Relaxed surfaces of NdNi2Ge2 (I4/mmm)

Miller indices refer to the conventional cell with roughly a = 4.1 Å, c = 9.8 Å. A slab's termination, or an adsorbate's site, needn't be the most stable one. Unless it was free, the lattice is the bulk crystal's, which may come from another functional.

A (103) slab (8 Ge, 4 Nd and 8 Ni atoms), relaxed in RPBE:
20
Lattice="4.1816 0 0 -2.0908 8.0213 0 0 0 24.6427" pbc="T T F"
Ni 2.093 1.461 8.162
Ge 0.002 7.138 8.263
Ge 0.002 2.47 8.37
Nd 2.092 4.834 8.578
Ni 0.002 0.067 8.949
Ni -0.001 6.201 10.514
Ge 0 3.846 10.723
Nd 2.091 1.478 11.004
Ge 2.09 7.071 11.227
Ni 2.091 4.682 11.646
Ni 0 3.033 12.997
Ge 0 0.644 13.416
Nd 0 6.237 13.639
Ge 2.09 3.869 13.92
Ni 2.091 1.514 14.129
Ni 2.089 7.648 15.694
Nd -0.001 2.881 16.065
Ge 2.089 5.245 16.273
Ge 2.089 0.577 16.379
Ni -0.002 6.254 16.481

A (103) slab with H added as an adsorbate (16 Ge, 1 H, 8 Nd and 16 Ni atoms), relaxed in RPBE with the first 20 atoms held:
41
Lattice="2.0908 8.0213 0 -8.3631 0 0 0 0 24.6427" pbc="T T F"
Ni -6.27 1.461 6.912
Ni -2.089 1.461 6.912
Ge -4.18 7.138 7.013
Ge 0.002 7.138 7.013
Ge -4.18 2.47 7.12
Ge 0.002 2.47 7.12
Nd -6.272 4.834 7.328
Nd -2.09 4.834 7.328
Ni -4.18 0.067 7.699
Ni 0.002 0.067 7.699
Ni -4.182 6.201 9.264
Ni -0.001 6.201 9.264
Ge -4.181 3.846 9.473
Ge 0 3.846 9.473
Nd -6.272 1.478 9.754
Nd -2.091 1.478 9.754
Ge -6.273 7.071 9.977
Ge -2.091 7.071 9.977
Ni -6.272 4.682 10.396
Ni -2.091 4.682 10.396
Ni 0.002 3.03 11.749
Ni -4.189 3.047 11.753
Ge -4.177 0.639 12.172
Ge 0.002 0.636 12.209
Nd -0.007 6.248 12.395
Nd -4.184 6.255 12.361
Ge -2.08 3.841 12.655
Ge -6.291 3.901 12.666
Ni -6.262 1.564 12.795
Ni -2.091 1.485 12.921
Ni -2.082 7.62 14.446
Ni -6.328 7.592 14.475
Nd -4.189 2.832 14.806
Nd -0.016 2.903 14.866
Ge -2.15 5.254 14.934
Ge -6.307 0.568 15.029
Ge -6.243 5.237 14.99
Ge -2.103 0.507 15.169
Ni -4.194 6.267 15.246
Ni -0.021 6.11 15.426
H -0.114 4.866 16.339

A (103) slab with H added as an adsorbate (16 Ge, 1 H, 8 Nd and 16 Ni atoms), relaxed in RPBE with the first 20 atoms held:
41
Lattice="2.0908 8.0213 0 -8.3631 0 0 0 0 24.6427" pbc="T T F"
Ni -6.27 1.461 6.912
Ni -2.089 1.461 6.912
Ge -4.18 7.138 7.013
Ge 0.002 7.138 7.013
Ge -4.18 2.47 7.12
Ge 0.002 2.47 7.12
Nd -6.272 4.834 7.328
Nd -2.09 4.834 7.328
Ni -4.18 0.067 7.699
Ni 0.002 0.067 7.699
Ni -4.182 6.201 9.264
Ni -0.001 6.201 9.264
Ge -4.181 3.846 9.473
Ge 0 3.846 9.473
Nd -6.272 1.478 9.754
Nd -2.091 1.478 9.754
Ge -6.273 7.071 9.977
Ge -2.091 7.071 9.977
Ni -6.272 4.682 10.396
Ni -2.091 4.682 10.396
Ni -4.179 3.052 11.755
Ni -0.01 3.054 11.753
Ge -4.177 0.657 12.16
Ge -0.002 0.658 12.152
Nd -4.18 6.236 12.388
Nd -0.005 6.252 12.391
Ge -6.277 3.867 12.675
Ge -2.093 3.873 12.681
Ni -6.27 1.515 12.853
Ni -2.086 1.513 12.912
Ni -6.289 7.725 14.438
Ni -2.097 7.696 14.449
Nd -4.229 2.933 14.867
Nd 0.037 2.917 14.868
Ge -6.282 5.324 14.961
Ge -2.095 5.276 14.993
Ge -6.28 0.587 15.073
Ge -2.106 0.617 15.158
Ni -0.013 6.292 15.226
Ni -4.184 6.28 15.289
H -6.276 2.114 16.007

A (103) slab with H added as an adsorbate (16 Ge, 1 H, 8 Nd and 16 Ni atoms), relaxed in RPBE with the first 20 atoms held:
41
Lattice="2.0908 8.0213 0 -8.3631 0 0 0 0 24.6427" pbc="T T F"
Ni -6.27 1.461 6.912
Ni -2.089 1.461 6.912
Ge -4.18 7.138 7.013
Ge 0.002 7.138 7.013
Ge -4.18 2.47 7.12
Ge 0.002 2.47 7.12
Nd -6.272 4.834 7.328
Nd -2.09 4.834 7.328
Ni -4.18 0.067 7.699
Ni 0.002 0.067 7.699
Ni -4.182 6.201 9.264
Ni -0.001 6.201 9.264
Ge -4.181 3.846 9.473
Ge 0 3.846 9.473
Nd -6.272 1.478 9.754
Nd -2.091 1.478 9.754
Ge -6.273 7.071 9.977
Ge -2.091 7.071 9.977
Ni -6.272 4.682 10.396
Ni -2.091 4.682 10.396
Ni -4.169 3.041 11.744
Ni -0.014 3.047 11.739
Ge -4.189 0.664 12.146
Ge 0 0.665 12.126
Nd -4.169 6.222 12.383
Nd -0.014 6.224 12.384
Ge -6.275 3.832 12.644
Ge -2.09 3.849 12.687
Ni -2.091 1.479 12.93
Ni -6.281 1.474 12.956
Ni -2.091 7.743 14.425
Ni -6.271 7.843 14.407
Nd 0.029 2.949 14.89
Nd -4.213 2.959 14.883
Ge -6.275 5.387 14.895
Ge -2.084 5.327 14.988
Ge -6.254 0.642 15.227
Ge -2.109 0.676 15.211
Ni -4.181 6.324 15.19
Ni 0.004 6.349 15.186
H -6.273 3.809 15.775

A (103) slab with H added as an adsorbate (16 Ge, 1 H, 8 Nd and 16 Ni atoms), relaxed in RPBE with the first 20 atoms held:
41
Lattice="2.0908 8.0213 0 -8.3631 0 0 0 0 24.6427" pbc="T T F"
Ni -6.27 1.461 6.912
Ni -2.089 1.461 6.912
Ge -4.18 7.138 7.013
Ge 0.002 7.138 7.013
Ge -4.18 2.47 7.12
Ge 0.002 2.47 7.12
Nd -6.272 4.834 7.328
Nd -2.09 4.834 7.328
Ni -4.18 0.067 7.699
Ni 0.002 0.067 7.699
Ni -4.182 6.201 9.264
Ni -0.001 6.201 9.264
Ge -4.181 3.846 9.473
Ge 0 3.846 9.473
Nd -6.272 1.478 9.754
Nd -2.091 1.478 9.754
Ge -6.273 7.071 9.977
Ge -2.091 7.071 9.977
Ni -6.272 4.682 10.396
Ni -2.091 4.682 10.396
Ni -0.005 3.046 11.751
Ni -4.179 3.054 11.75
Ge -4.182 0.672 12.12
Ge -0.008 0.671 12.124
Nd -4.188 6.246 12.371
Nd 0.004 6.241 12.373
Ge -6.273 3.816 12.67
Ge -2.092 3.883 12.682
Ni -2.096 1.512 12.904
Ni -6.275 1.398 13.019
Ni -6.262 7.779 14.374
Ni -2.1 7.778 14.367
Nd 0.004 2.933 14.859
Nd -4.187 2.974 14.867
Ge -6.267 5.331 14.948
Ge -2.093 5.337 14.984
Ge -2.096 0.654 15.166
Ni 0.003 6.343 15.169
Ge -6.267 0.654 15.378
Ni -4.184 6.329 15.359
H -4.171 7.316 16.6

A (103) slab with S added as an adsorbate (16 Ge, 8 Nd, 16 Ni and 1 S atoms), relaxed in RPBE with the first 20 atoms held:
41
Lattice="2.0908 8.0213 0 -8.3631 0 0 0 0 24.6427" pbc="T T F"
Ni -6.27 1.461 6.912
Ni -2.089 1.461 6.912
Ge -4.18 7.138 7.013
Ge 0.002 7.138 7.013
Ge -4.18 2.47 7.12
Ge 0.002 2.47 7.12
Nd -6.272 4.834 7.328
Nd -2.09 4.834 7.328
Ni -4.18 0.067 7.699
Ni 0.002 0.067 7.699
Ni -4.182 6.201 9.264
Ni -0.001 6.201 9.264
Ge -4.181 3.846 9.473
Ge 0 3.846 9.473
Nd -6.272 1.478 9.754
Nd -2.091 1.478 9.754
Ge -6.273 7.071 9.977
Ge -2.091 7.071 9.977
Ni -6.272 4.682 10.396
Ni -2.091 4.682 10.396
Ni -0.017 3.066 11.749
Ni -4.162 3.054 11.763
Ge -4.19 0.678 12.138
Ge 0.011 0.69 12.103
Nd -4.18 6.227 12.369
Nd -0.007 6.242 12.366
Ge -6.276 3.803 12.667
Ge -2.086 3.872 12.696
Ni -2.085 1.508 12.9
Ni -6.275 1.425 13.032
Ni -6.28 7.816 14.343
Ni -2.107 7.735 14.384
Ge -6.295 5.432 14.795
Nd -4.245 2.986 15.013
Nd 0.056 2.965 15.011
Ge -2.069 5.303 14.982
Ge -2.106 0.667 15.141
Ge -6.283 0.542 15.246
Ni -4.177 6.251 15.239
Ni -0.01 6.361 15.209
S -6.266 2.207 16.849

A (103) slab with S added as an adsorbate (16 Ge, 8 Nd, 16 Ni and 1 S atoms), relaxed in RPBE with the first 20 atoms held:
41
Lattice="2.0908 8.0213 0 -8.3631 0 0 0 0 24.6427" pbc="T T F"
Ni -6.27 1.461 6.912
Ni -2.089 1.461 6.912
Ge -4.18 7.138 7.013
Ge 0.002 7.138 7.013
Ge -4.18 2.47 7.12
Ge 0.002 2.47 7.12
Nd -6.272 4.834 7.328
Nd -2.09 4.834 7.328
Ni -4.18 0.067 7.699
Ni 0.002 0.067 7.699
Ni -4.182 6.201 9.264
Ni -0.001 6.201 9.264
Ge -4.181 3.846 9.473
Ge 0 3.846 9.473
Nd -6.272 1.478 9.754
Nd -2.091 1.478 9.754
Ge -6.273 7.071 9.977
Ge -2.091 7.071 9.977
Ni -6.272 4.682 10.396
Ni -2.091 4.682 10.396
Ni -4.119 3.027 11.736
Ni -0.01 3.099 11.74
Ge 0.07 0.701 12.067
Ge -4.141 0.668 12.248
Nd -0.026 6.245 12.327
Nd -4.169 6.233 12.4
Ge -6.241 3.748 12.634
Ge -2.09 3.91 12.697
Ni -1.985 1.569 12.827
Ni -6.248 1.372 13.128
Ni 1.966 7.884 14.302
Ni -2.296 7.648 14.493
Ge -6.403 5.519 14.637
Nd -4.248 2.897 14.911
Nd 0.047 2.956 14.944
Ge -2.16 5.274 14.977
Ge -2.231 0.661 15.061
Ni -0.124 6.366 15.112
Ge -6.418 0.437 15.332
Ni -4.299 6.082 15.588
S -5.673 4.524 16.659
